Relaxed surfaces of NbSi2 (C222)

Miller indices refer to the conventional cell with roughly a = 8.4 Å, b = 4.8 Å, c = 13.2 Å. A slab's termination, or an adsorbate's site, needn't be the most stable one. Unless it was free, the lattice is the bulk crystal's, which may come from another functional.

A (001) slab (6 Nb and 12 Si atoms), relaxed in RPBE with the first 9 atoms held:
18
Lattice="4.8192 0 0 2.4096 4.1794 0 0 0 25.9037" pbc="T T F"
Nb 0 0 6.246
Si 2.378 1.373 6.168
Si 4.851 2.806 6.168
Si 4.755 1.421 8.379
Si 2.473 2.758 8.379
Nb 2.41 0 8.461
Si 3.639 0.779 10.609
Nb 1.205 2.09 10.638
Si 3.59 3.4 10.609
Nb 0 0 12.828
Si 2.404 1.299 12.82
Si 4.825 2.881 12.82
Nb 3.614 2.09 14.979
Si 1.187 0.787 15.073
Si 6.042 3.393 15.073
Nb 2.41 0 17.169
Si 4.768 1.381 17.293
Si 2.46 2.798 17.293

A (001) slab with F added as an adsorbate (1 F, 18 Nb and 36 Si atoms), relaxed in RPBE with the first 27 atoms held:
55
Lattice="7.2288 4.1794 0 -7.2288 4.1794 0 0 0 25.9037" pbc="T T F"
Nb 0 0 6.246
Si -4.788 2.806 6.168
Si 0.032 2.806 6.168
Si 4.851 2.806 6.168
Nb -2.41 4.179 6.246
Nb 2.41 4.179 6.246
Si -4.851 5.553 6.168
Si -0.032 5.553 6.168
Si 4.788 5.553 6.168
Si -0.064 1.421 8.379
Si -2.346 2.758 8.379
Si 2.473 2.758 8.379
Si -2.473 5.6 8.379
Si 2.346 5.6 8.379
Si 0.064 6.938 8.379
Nb -4.819 4.179 8.461
Nb 0 4.179 8.461
Nb 4.819 4.179 8.461
Si -1.18 0.779 10.609
Nb -3.614 2.09 10.638
Nb 1.205 2.09 10.638
Si -1.229 3.4 10.609
Si 3.59 3.4 10.609
Si -3.59 4.959 10.609
Si 1.229 4.959 10.609
Nb -1.205 6.269 10.638
Si 1.18 7.579 10.609
Si -4.81 2.888 12.819
Si 0.006 2.874 12.825
Si 4.827 2.884 12.817
Nb -7.223 4.182 12.832
Nb -2.419 4.173 12.833
Nb 2.408 4.177 12.825
Si -4.832 5.466 12.818
Si -0.011 5.47 12.819
Si 4.811 5.48 12.825
Nb -1.206 2.085 14.994
Nb -3.617 6.263 14.964
Nb 1.205 6.267 14.967
Si 1.221 0.758 15.105
Si -3.634 3.414 15.105
Si 1.227 3.372 15.061
Si -1.232 4.963 15.054
Si 3.591 4.98 15.059
Si -1.18 7.569 15.051
Nb -0.004 4.177 17.134
Nb 4.82 4.173 17.131
Si -0.054 1.388 17.294
Si -2.356 2.784 17.294
Si 2.48 2.838 17.273
Si 2.342 5.496 17.271
Si -2.406 5.608 17.263
Si -0.019 6.921 17.26
Nb -4.82 4.177 17.517
F -4.825 4.166 19.424
